Relaxed structures from a DFT study of an In dangling bond (backed by two P and one O) near the interface of Al2O3 on In-terminated InP(001)

They can include metastable forms and reference structures, such as a clean host or a free molecule. Learned potentials proposed many of the starting structures, and made any amorphous part.

A reaction's end (Al58H3In56O99P48, net moment 1 μB), relaxed in r2SCAN:
264
Lattice="11.8136 0 0 0 11.8136 0 0.3338 0.4991 31.6408" pbc="T T T"
In 0.365 0.104 0.065
O 7.926 10.872 0.079
In 9.056 3.099 0.217
In 11.438 6.368 0.2
In 6.103 0.085 0.444
In 2.541 3.46 0.552
In 2.942 9.122 1.001
In 8.863 9.231 0.959
P 4.474 4.815 1.485
P 7.45 1.808 1.728
P 10.288 4.708 1.766
P 1.336 7.459 1.841
P 7.214 7.554 1.815
P 1.406 1.648 1.872
P 10.601 10.774 1.898
P 4.558 10.672 2.045
In 5.856 3.311 3.088
In 8.941 0.33 3.246
In 2.996 6.058 3.219
In 11.767 3.23 3.277
In 8.771 6.161 3.259
In 11.844 9.125 3.346
In 2.969 0.332 3.403
In 5.967 9.06 3.435
P 4.513 1.827 4.735
P 1.497 4.654 4.748
P 7.328 4.663 4.728
P 10.323 7.612 4.736
P 10.33 1.787 4.805
P 4.377 7.593 4.771
P 1.532 10.581 4.817
P 7.474 10.639 4.759
In 5.96 0.291 6.205
In 11.829 0.27 6.228
In 2.986 3.217 6.237
In 8.826 3.241 6.242
In 5.904 6.152 6.227
In 11.831 6.16 6.204
In 8.901 9.123 6.229
In 2.98 9.1 6.284
P 1.512 1.732 7.704
P 7.402 1.742 7.738
P 4.448 4.686 7.726
P 10.348 4.697 7.697
P 1.481 7.627 7.721
P 7.399 7.646 7.685
P 4.481 10.612 7.693
P 10.369 10.595 7.71
In 2.987 0.254 9.175
In 8.895 0.255 9.183
In 5.93 3.224 9.2
In 11.833 3.211 9.163
In 2.973 6.16 9.182
In 8.887 6.186 9.165
In 5.939 9.124 9.173
In 11.83 9.116 9.186
P 1.482 4.701 10.649
P 4.476 7.619 10.648
P 4.454 1.737 10.659
P 10.384 1.722 10.659
P 7.425 4.71 10.653
P 10.371 7.63 10.669
P 1.491 10.601 10.651
P 7.424 10.583 10.656
In 5.971 0.283 12.112
In 2.965 3.228 12.099
In 8.921 3.237 12.101
In 2.953 9.078 12.07
In 8.891 9.099 12.13
In 11.84 0.244 12.167
In 5.968 6.173 12.154
In 11.84 6.157 12.165
P 4.456 10.555 13.478
P 1.486 1.794 13.598
P 7.454 1.783 13.573
P 4.467 4.671 13.586
P 10.387 4.657 13.648
P 1.505 7.653 13.632
P 10.335 10.567 13.631
P 7.484 7.602 13.657
In 3.023 0.26 14.904
In 5.979 9.186 14.971
In 8.908 0.319 15.075
In 5.932 3.192 15.068
In 2.991 6.133 15.051
In 11.757 9.042 15.124
In 11.832 3.203 15.186
In 8.94 6.087 15.181
P 4.635 1.477 16.44
P 4.605 7.595 16.44
P 1.408 10.749 16.369
P 7.279 10.775 16.471
P 7.417 4.579 16.643
P 1.56 4.708 16.595
P 10.401 1.657 16.672
P 10.488 7.455 16.745
In 2.966 9.127 17.442
In 8.816 9.127 17.542
In 3.041 2.937 17.642
In 6.313 6.44 17.96
In 0.324 0.424 18.184
In 8.833 2.999 18.174
In 6.038 0.347 18.444
O 1.49 7.949 18.355
In 0.465 6.166 18.457
O 7.292 8.112 18.599
O 1.508 2.021 18.771
O 7.772 1.397 19.137
O 4.429 3.304 19.146
H 9.592 4.083 19.291
O 2.654 10.147 19.305
O 8.605 10.239 19.365
O 4.3 0.666 19.741
O 3.36 5.979 19.664
Al 1.296 8.992 19.743
O 5.61 10.231 19.807
O 0.692 4.59 19.901
Al 7.12 9.293 19.919
Al 4.579 4.809 19.988
O 6.054 5.812 19.963
O 11.397 9.329 19.983
O 11.526 11.774 20.11
Al 1.099 2.908 20.224
Al 10.084 10.652 20.325
Al 3.959 10.829 20.313
O 11.712 6.936 20.626
Al 4.351 2.215 20.726
Al 7.935 1.401 20.946
O 11.378 2.459 20.972
O 6.222 2.158 21.113
Al 3.062 6.791 21.141
O 2.243 8.31 21.093
O 2.569 2.914 21.22
O 9.5 0.441 21.335
Al 0.424 5.483 21.389
O 7.133 8.224 21.381
Al 6.173 6.704 21.532
Al 10.94 8.329 21.492
O 4.725 4.001 21.578
O 9.545 9.547 21.616
O 8.499 3.048 21.684
Al 11.338 0.8 21.804
O 3.165 10.619 21.982
Al 10.228 3.249 22.103
Al 6.661 3.658 22.11
O 2.088 5.629 22.134
O 4.512 6.888 22.143
O 7.266 11.928 22.122
O 4.242 1.151 22.319
O 10.9 4.871 22.386
O 1.217 0.88 22.529
O 6.884 5.421 22.541
Al 3.041 4.051 22.582
O 9.835 7.374 22.623
Al 2.135 9.232 22.623
Al 8.441 8.556 22.675
O 0.314 9.047 22.671
Al 5.916 1.05 22.787
Al 8.911 11.495 23.001
Al 2.829 12.107 22.972
O 10.805 11.457 23.229
O 10.945 2.26 23.398
O 6.447 2.659 23.561
Al 10.221 6.006 23.632
O 1.58 3.702 23.757
O 2.852 8.075 23.79
Al 1.011 2.015 23.933
O 4.117 4.709 23.879
O 8.498 9.965 23.861
Al 3.789 6.534 23.973
O 7.572 7.682 24.013
Al 11.74 10.207 23.979
O 8.757 1.107 24.134
Al 7.198 5.992 24.233
O 1.759 10.315 24.234
O 8.9 5.163 24.402
O 2.768 1.213 24.513
O 6.077 0.418 24.569
O 11.694 6.332 24.587
Al 7.256 1.724 24.795
Al 1.157 5.075 24.872
O 5.278 6.808 24.874
Al 10.258 1.595 25.043
Al 8.135 8.928 25.285
Al 2.371 8.957 25.253
O 12.039 1.379 25.373
Al 5.018 4.53 25.388
O 6.76 4.731 25.402
O 2.595 5.924 25.401
O 10.967 9.53 25.407
O 6.316 9.543 25.568
O 9.421 7.555 25.737
Al 8.504 4.093 25.842
O 10.193 3.28 25.918
Al 11.344 7.738 25.866
Al 3.666 1.368 26.021
Al 6.031 11.216 26.03
O 4.623 2.914 26.148
Al 5.372 8.142 26.061
O 7.784 2.474 26.248
O 9.716 0.416 26.43
O 1.221 8.287 26.382
O 3.701 8.746 26.368
O 1.025 4.253 26.451
O 4.532 11.805 26.748
O 8.551 9.693 26.888
Al 10.238 10.479 26.882
Al 0.709 0.945 26.97
O 4.514 5.285 27.027
Al 11.378 3.581 27.222
Al 2.607 5.075 27.15
O 11.089 6.522 27.201
Al 9.324 6.62 27.226
O 6.563 7.434 27.224
O 12.043 11.141 27.221
O 2.359 1.425 27.261
O 8.699 4.994 27.379
O 6.895 12.069 27.368
Al 8.429 1.192 27.516
Al 2.572 8.068 27.756
Al 4.843 3.61 27.883
O 11.54 1.989 28.02
O 1.907 6.401 28.127
Al 7.615 8.823 28.24
Al 5.596 6.285 28.265
O 3.091 3.76 28.353
O 10.771 9.425 28.431
O 4.147 7.508 28.518
Al 5.368 12.092 28.524
O 6.254 4.539 28.595
Al 12.062 6.127 28.585
O 8.824 7.446 28.641
O 6.03 9.673 28.59
O 4.886 2.068 28.742
O 8.828 2.576 28.672
Al 8.02 4.141 28.822
O 11.672 4.413 28.814
Al 0.357 10.388 28.786
Al 2.997 1.915 28.87
O 1.952 9.517 28.86
O 9.181 12.018 28.961
O 3.649 11.938 29.314
Al 10.502 1.329 29.352
Al 5.148 8.521 29.566
Al 9.964 8.393 29.679
O 11.435 7.115 29.823
O 8.402 9.491 29.763
O 6.132 7.064 29.889
O 11.724 11.777 29.853
Al 2.983 10.492 29.962
Al 8.023 11.17 29.984
O 6.434 12.001 30.005
O 1.83 2.218 30.194
Al 0.57 3.486 30.18
H 4.906 2.201 30.388
O 8.36 4.732 30.449
O 10.93 2.475 30.74
O 4.135 9.36 30.696
O 1.206 4.77 31.213
H 3.95 1.419 31.306
O 4.62 2.123 31.357
O 10.315 8.471 31.438
O 2.108 10.899 31.426
In 7.018 6.151 31.546

A reaction's end (Al58H3In56O99P48, net moment 1 μB), relaxed in r2SCAN:
264
Lattice="11.8136 0 0 0 11.8136 0 0.3338 0.4991 31.6408" pbc="T T T"
In 0.493 0.151 0.022
O 7.661 10.913 0.121
In 5.574 11.784 0.11
In 9.044 3.119 0.159
In 11.45 6.361 0.174
In 2.6 3.346 0.357
In 8.776 9.286 0.817
In 2.89 9.071 0.993
H 6.667 1.323 1.176
P 4.519 4.681 1.506
P 10.317 4.691 1.724
P 1.335 7.385 1.841
P 7.293 7.461 1.763
P 10.597 10.737 1.795
P 1.467 1.661 1.87
P 7.689 1.97 1.984
P 4.507 10.552 2.093
In 11.784 3.187 3.236
In 5.894 3.32 3.238
In 3.048 6.038 3.2
In 9.044 0.21 3.296
In 8.844 6.107 3.265
In 11.823 9.102 3.287
In 2.962 0.287 3.393
In 5.949 8.93 3.384
P 4.524 1.76 4.748
P 1.538 4.607 4.699
P 10.354 7.586 4.73
P 7.476 10.53 4.701
P 10.375 1.756 4.818
P 7.38 4.691 4.797
P 4.398 7.527 4.8
P 1.51 10.544 4.797
In 5.992 0.213 6.182
In 11.858 0.239 6.248
In 3.002 3.178 6.234
In 0.067 6.123 6.176
In 8.917 9.079 6.228
In 8.864 3.2 6.258
In 5.928 6.135 6.294
In 2.979 9.08 6.26
P 1.536 1.704 7.715
P 7.419 1.688 7.716
P 4.457 4.642 7.735
P 10.39 4.673 7.686
P 1.502 7.596 7.708
P 7.425 7.634 7.717
P 4.493 10.571 7.681
P 10.377 10.563 7.706
In 3.015 0.225 9.178
In 8.912 0.224 9.188
In 5.948 3.173 9.193
In 11.856 3.186 9.171
In 2.988 6.133 9.185
In 8.922 6.154 9.168
In 5.949 9.108 9.19
In 11.845 9.084 9.179
P 7.441 4.677 10.635
P 4.486 7.595 10.649
P 1.504 10.575 10.64
P 4.471 1.709 10.665
P 10.396 1.701 10.656
P 1.496 4.682 10.655
P 10.39 7.608 10.671
P 7.434 10.568 10.665
In 5.986 0.265 12.129
In 2.981 3.209 12.103
In 8.933 3.217 12.103
In 5.985 6.146 12.147
In 2.963 9.059 12.072
In 8.905 9.079 12.132
In 11.856 0.223 12.164
In 11.855 6.138 12.174
P 4.461 10.539 13.479
P 1.494 1.78 13.595
P 7.463 1.774 13.579
P 10.392 4.643 13.647
P 4.478 4.658 13.585
P 1.513 7.642 13.635
P 7.49 7.585 13.65
P 10.345 10.554 13.627
In 3.031 0.248 14.906
In 5.99 9.174 14.973
In 8.917 0.305 15.078
In 5.939 3.184 15.078
In 3.001 6.123 15.053
In 11.765 9.034 15.13
In 11.838 3.19 15.188
In 8.948 6.079 15.182
P 4.631 1.474 16.445
P 4.607 7.591 16.44
P 1.412 10.745 16.369
P 7.279 10.774 16.468
P 7.423 4.58 16.643
P 1.557 4.709 16.59
P 10.406 1.646 16.671
P 10.486 7.455 16.746
In 2.973 9.128 17.451
In 8.821 9.135 17.55
In 3.03 2.937 17.642
In 6.322 6.447 17.959
In 0.33 0.417 18.193
In 8.841 2.998 18.172
O 1.48 7.966 18.352
In 6.031 0.357 18.459
In 0.469 6.175 18.461
O 7.286 8.129 18.597
O 1.488 2.035 18.769
O 7.773 1.404 19.13
O 4.419 3.322 19.132
H 9.606 4.086 19.277
O 2.645 10.168 19.302
O 8.598 10.259 19.361
O 3.331 5.991 19.648
O 4.283 0.688 19.741
Al 1.281 9.015 19.737
O 5.6 10.257 19.801
O 0.657 4.598 19.898
Al 7.111 9.313 19.918
Al 4.558 4.828 19.977
O 6.033 5.833 19.953
O 11.381 9.344 19.973
O 11.532 11.786 20.12
Al 1.076 2.919 20.226
Al 10.075 10.671 20.329
Al 3.942 10.855 20.321
O 11.692 6.949 20.617
Al 4.336 2.239 20.725
Al 7.936 1.416 20.941
O 11.368 2.47 20.997
O 6.214 2.17 21.097
Al 3.035 6.811 21.123
O 2.225 8.337 21.088
O 2.552 2.936 21.206
O 9.501 0.455 21.334
Al 0.393 5.496 21.387
O 7.118 8.242 21.375
Al 6.154 6.723 21.525
Al 10.926 8.342 21.489
O 4.713 4.012 21.559
O 9.533 9.556 21.608
O 8.494 3.06 21.677
Al 11.339 0.81 21.819
O 3.149 10.65 21.989
Al 10.216 3.256 22.131
Al 6.65 3.673 22.099
O 2.059 5.651 22.115
O 4.489 6.921 22.115
O 7.264 11.943 22.1
O 4.224 1.184 22.322
O 10.876 4.887 22.395
O 6.872 5.437 22.527
O 1.206 0.906 22.555
Al 3.008 4.073 22.57
O 9.824 7.388 22.625
Al 2.118 9.26 22.62
Al 8.428 8.569 22.671
O 0.299 9.065 22.666
Al 5.909 1.071 22.762
Al 8.903 11.514 23.005
Al 2.82 12.138 23.002
O 10.799 11.468 23.226
O 10.929 2.282 23.438
O 6.45 2.672 23.542
Al 10.197 6.021 23.644
O 1.558 3.723 23.754
O 4.088 4.761 23.825
O 2.835 8.103 23.781
Al 3.757 6.564 23.944
O 8.488 9.979 23.857
Al 1.001 2.032 23.974
O 7.561 7.692 24.002
Al 11.728 10.219 23.981
O 8.754 1.111 24.146
Al 7.186 6.002 24.222
O 1.742 10.328 24.238
O 8.878 5.18 24.425
O 6.075 0.415 24.5
O 2.731 1.23 24.552
O 11.668 6.352 24.598
Al 7.241 1.727 24.784
O 5.253 6.811 24.848
Al 1.133 5.093 24.874
Al 10.233 1.629 25.091
Al 4.97 4.607 25.345
Al 8.126 8.94 25.282
Al 2.358 8.97 25.255
O 12.024 1.449 25.44
O 6.721 4.76 25.398
O 2.57 5.942 25.386
O 10.948 9.556 25.412
O 6.309 9.524 25.543
O 9.391 7.575 25.744
Al 8.447 4.125 25.882
Al 11.315 7.759 25.874
Al 6.011 11.209 25.936
O 4.523 3.002 26.047
O 10.142 3.318 25.963
Al 5.366 8.13 26.05
Al 3.626 1.416 26.086
O 7.746 2.501 26.227
O 1.199 8.309 26.384
O 3.69 8.72 26.366
O 9.687 0.459 26.47
O 0.998 4.272 26.459
O 4.496 11.761 26.649
O 8.548 9.708 26.89
Al 10.225 10.523 26.877
Al 0.75 0.992 27.027
O 4.473 5.332 26.995
Al 11.357 3.583 27.226
Al 2.587 5.074 27.154
O 11.042 6.542 27.204
Al 9.274 6.645 27.237
O 6.53 7.414 27.231
O 12.036 11.185 27.235
O 6.895 12.048 27.245
O 2.38 1.462 27.375
O 8.6 5.042 27.432
Al 8.358 1.259 27.545
Al 2.558 8.067 27.749
Al 4.794 3.628 27.8
O 11.489 1.999 28.048
O 1.878 6.412 28.112
Al 7.623 8.865 28.247
Al 5.519 6.3 28.262
O 4.92 2.021 28.414
O 3.089 3.81 28.39
O 10.774 9.432 28.412
Al 5.337 12.107 28.36
O 6.119 4.589 28.647
Al 12.037 6.136 28.563
O 4.109 7.511 28.554
O 6.033 9.629 28.572
O 8.537 2.646 28.727
O 8.803 7.485 28.663
O 11.605 4.436 28.809
Al 0.378 10.37 28.763
Al 7.856 4.222 28.887
O 1.972 9.519 28.852
O 9.167 12.101 29.004
Al 3.146 1.971 29.087
O 3.71 11.929 29.32
Al 10.594 1.226 29.395
Al 5.135 8.531 29.562
Al 9.977 8.415 29.672
O 11.436 7.131 29.81
O 8.433 9.557 29.789
O 6.412 11.962 29.793
O 6.09 7.07 29.927
Al 3.012 10.502 29.949
O 11.724 11.701 29.893
Al 8.002 11.235 30.001
O 1.641 2.129 30.143
Al 0.506 3.48 30.144
H 4.942 2.945 30.499
O 8.097 4.796 30.607
O 10.848 2.485 30.716
O 4.074 2.604 30.744
O 4.165 9.38 30.716
O 1.201 4.734 31.18
O 10.308 8.467 31.435
O 2.104 10.852 31.41
In 6.798 6.208 31.631

A reaction's end (Al58H3In56O99P48, net moment 1 μB), relaxed in r2SCAN:
264
Lattice="11.8136 0 0 0 11.8136 0 0.3338 0.4991 31.6408" pbc="T T T"
In 0.417 0.123 0.039
In 6.216 0.678 0.099
O 7.799 10.961 0.054
In 9.112 3.129 0.217
In 11.449 6.368 0.211
In 2.746 3.252 0.374
In 8.811 9.298 0.856
H 4.885 10.96 0.94
In 2.818 9.023 0.99
P 4.453 4.81 1.513
P 1.429 1.673 1.841
P 7.515 1.892 1.817
P 10.318 4.715 1.772
P 7.249 7.55 1.758
P 10.583 10.781 1.842
P 1.268 7.399 1.913
P 4.395 10.511 2.202
In 5.84 3.371 3.12
In 3.002 6.034 3.236
In 8.786 6.176 3.239
In 8.969 0.296 3.255
In 11.808 3.236 3.253
In 11.79 9.146 3.336
In 2.885 0.393 3.427
In 6.053 8.98 3.439
P 4.512 1.824 4.732
P 7.344 4.694 4.738
P 10.31 7.618 4.749
P 10.347 1.798 4.787
P 1.499 4.649 4.769
P 4.382 7.599 4.774
P 1.506 10.577 4.82
P 7.47 10.637 4.76
In 5.953 0.291 6.207
In 11.819 0.279 6.237
In 2.991 3.212 6.25
In 8.838 3.244 6.231
In 5.904 6.163 6.242
In 11.829 6.164 6.206
In 8.893 9.126 6.245
In 2.978 9.108 6.282
P 1.51 1.732 7.713
P 7.405 1.747 7.728
P 4.451 4.687 7.731
P 10.348 4.7 7.7
P 1.482 7.631 7.72
P 7.394 7.653 7.702
P 4.476 10.616 7.697
P 10.364 10.6 7.717
In 2.985 0.256 9.184
In 8.89 0.262 9.186
In 5.935 3.225 9.2
In 11.832 3.215 9.168
In 2.972 6.163 9.183
In 8.887 6.186 9.171
In 5.932 9.131 9.183
In 11.831 9.12 9.188
P 4.456 1.742 10.66
P 10.381 1.727 10.661
P 1.481 4.706 10.652
P 7.425 4.711 10.657
P 4.471 7.621 10.652
P 10.371 7.634 10.67
P 1.488 10.602 10.656
P 7.42 10.59 10.66
In 5.969 0.288 12.118
In 2.965 3.231 12.101
In 8.92 3.24 12.105
In 2.95 9.08 12.076
In 8.889 9.104 12.131
In 11.837 0.248 12.17
In 5.966 6.176 12.156
In 11.839 6.162 12.167
P 4.454 10.557 13.48
P 1.486 1.797 13.598
P 7.453 1.787 13.577
P 4.465 4.675 13.588
P 10.385 4.662 13.65
P 1.502 7.656 13.636
P 10.332 10.571 13.633
P 7.482 7.606 13.657
In 3.021 0.262 14.906
In 5.976 9.189 14.974
In 8.906 0.322 15.079
In 5.93 3.197 15.069
In 2.989 6.136 15.053
In 11.754 9.046 15.127
In 11.832 3.207 15.185
In 8.937 6.09 15.182
P 4.634 1.48 16.439
P 4.602 7.598 16.442
P 1.407 10.75 16.37
P 7.278 10.777 16.474
P 7.414 4.584 16.644
P 1.556 4.713 16.596
P 10.403 1.661 16.67
P 10.484 7.459 16.747
In 2.961 9.127 17.448
In 8.813 9.129 17.549
In 3.038 2.941 17.637
In 6.311 6.446 17.961
In 0.323 0.426 18.185
In 8.836 3.005 18.171
In 6.04 0.351 18.445
O 1.484 7.952 18.363
In 0.456 6.17 18.459
O 7.289 8.117 18.605
O 1.507 2.024 18.769
O 7.784 1.394 19.128
O 4.428 3.31 19.139
H 9.598 4.094 19.281
O 2.651 10.148 19.31
O 8.607 10.238 19.373
O 4.297 0.668 19.731
O 3.365 5.988 19.663
Al 1.293 8.995 19.752
O 5.609 10.233 19.814
O 0.695 4.593 19.9
Al 7.119 9.297 19.928
Al 4.581 4.813 19.984
O 6.057 5.816 19.963
O 11.392 9.328 19.995
O 11.531 11.771 20.109
Al 1.1 2.91 20.223
Al 10.086 10.651 20.331
Al 3.957 10.833 20.315
O 11.708 6.937 20.631
Al 4.354 2.219 20.715
Al 7.948 1.396 20.936
O 11.38 2.458 20.969
O 6.23 2.153 21.096
Al 3.065 6.799 21.139
O 2.241 8.316 21.102
O 2.571 2.919 21.216
O 9.51 0.439 21.334
Al 0.43 5.485 21.389
O 7.134 8.225 21.388
Al 6.175 6.704 21.533
Al 10.937 8.329 21.503
O 4.733 3.998 21.569
O 9.542 9.552 21.632
O 8.506 3.046 21.671
Al 11.339 0.799 21.804
O 3.162 10.625 21.987
Al 10.232 3.248 22.101
Al 6.665 3.654 22.095
O 2.093 5.635 22.131
O 4.516 6.899 22.144
O 7.274 11.917 22.1
O 4.249 1.155 22.302
O 10.907 4.87 22.385
O 1.215 0.882 22.521
O 6.895 5.416 22.532
Al 3.041 4.053 22.58
O 9.832 7.371 22.633
Al 2.131 9.238 22.634
Al 8.436 8.552 22.687
O 0.311 9.044 22.681
Al 5.926 1.049 22.76
Al 8.914 11.48 22.998
Al 2.833 12.124 22.958
O 10.807 11.451 23.234
O 10.944 2.257 23.397
O 6.46 2.653 23.541
Al 10.233 6 23.634
O 1.574 3.704 23.752
O 2.852 8.08 23.798
Al 1.01 2.014 23.932
O 4.115 4.723 23.86
O 8.49 9.956 23.877
Al 3.777 6.537 23.963
O 7.565 7.667 24.022
Al 11.737 10.201 23.993
O 8.758 1.096 24.127
Al 7.237 5.965 24.219
O 1.752 10.31 24.248
O 8.917 5.142 24.399
O 6.084 0.406 24.522
O 2.761 1.234 24.494
O 11.696 6.328 24.597
Al 7.256 1.717 24.78
Al 1.157 5.067 24.878
O 5.251 6.775 24.902
Al 10.257 1.581 25.041
Al 8.134 8.912 25.303
Al 2.37 8.954 25.267
O 12.038 1.367 25.371
Al 5.009 4.608 25.387
O 6.766 4.736 25.403
O 2.595 5.912 25.406
O 10.959 9.518 25.417
O 6.309 9.52 25.575
Al 8.505 4.081 25.849
O 9.414 7.537 25.752
O 10.191 3.266 25.926
Al 11.345 7.729 25.881
Al 3.655 1.406 26.005
Al 6.017 11.207 25.971
O 4.592 2.966 26.113
Al 5.367 8.119 26.076
O 7.779 2.463 26.238
O 1.22 8.28 26.393
O 3.701 8.736 26.382
O 9.715 12.214 26.424
O 1.02 4.246 26.456
O 4.521 11.813 26.681
O 8.553 9.672 26.911
Al 10.239 10.469 26.897
Al 0.707 0.935 26.97
O 4.502 5.308 27.052
Al 11.378 3.566 27.23
Al 2.6 5.067 27.163
O 11.089 6.513 27.217
Al 9.324 6.607 27.245
O 12.044 11.13 27.232
O 2.353 1.431 27.251
O 6.555 7.431 27.255
O 6.888 12.041 27.306
O 8.699 4.979 27.391
Al 8.417 1.169 27.503
Al 2.575 8.065 27.774
Al 4.824 3.618 27.861
O 11.527 1.971 28.02
O 1.909 6.399 28.136
Al 5.584 6.281 28.295
Al 7.63 8.805 28.271
O 3.081 3.758 28.37
O 10.784 9.405 28.44
Al 5.345 12.11 28.442
O 4.863 2.049 28.639
O 6.241 4.528 28.594
Al 12.069 6.109 28.595
O 4.149 7.526 28.552
O 8.788 2.547 28.679
O 8.831 7.436 28.665
O 6.077 9.664 28.677
Al 7.999 4.121 28.826
O 11.681 4.396 28.822
Al 0.366 10.376 28.798
Al 3.018 1.871 28.873
O 1.958 9.501 28.877
O 9.17 11.99 28.948
O 3.657 11.894 29.248
Al 10.496 1.301 29.356
Al 5.161 8.508 29.617
Al 9.987 8.38 29.697
O 11.432 7.084 29.839
O 8.432 9.484 29.813
O 6.12 7.033 29.926
O 11.715 11.763 29.861
O 6.439 12.083 29.893
Al 3.007 10.483 29.965
Al 7.975 11.157 29.962
O 1.835 2.166 30.184
Al 0.604 3.471 30.179
H 4.875 2.393 30.373
O 8.329 4.689 30.464
O 10.938 2.468 30.733
O 4.146 9.357 30.745
O 1.318 4.697 31.211
O 4.815 2.451 31.352
O 10.351 8.494 31.449
O 2.091 10.86 31.411
In 6.965 6.082 31.585
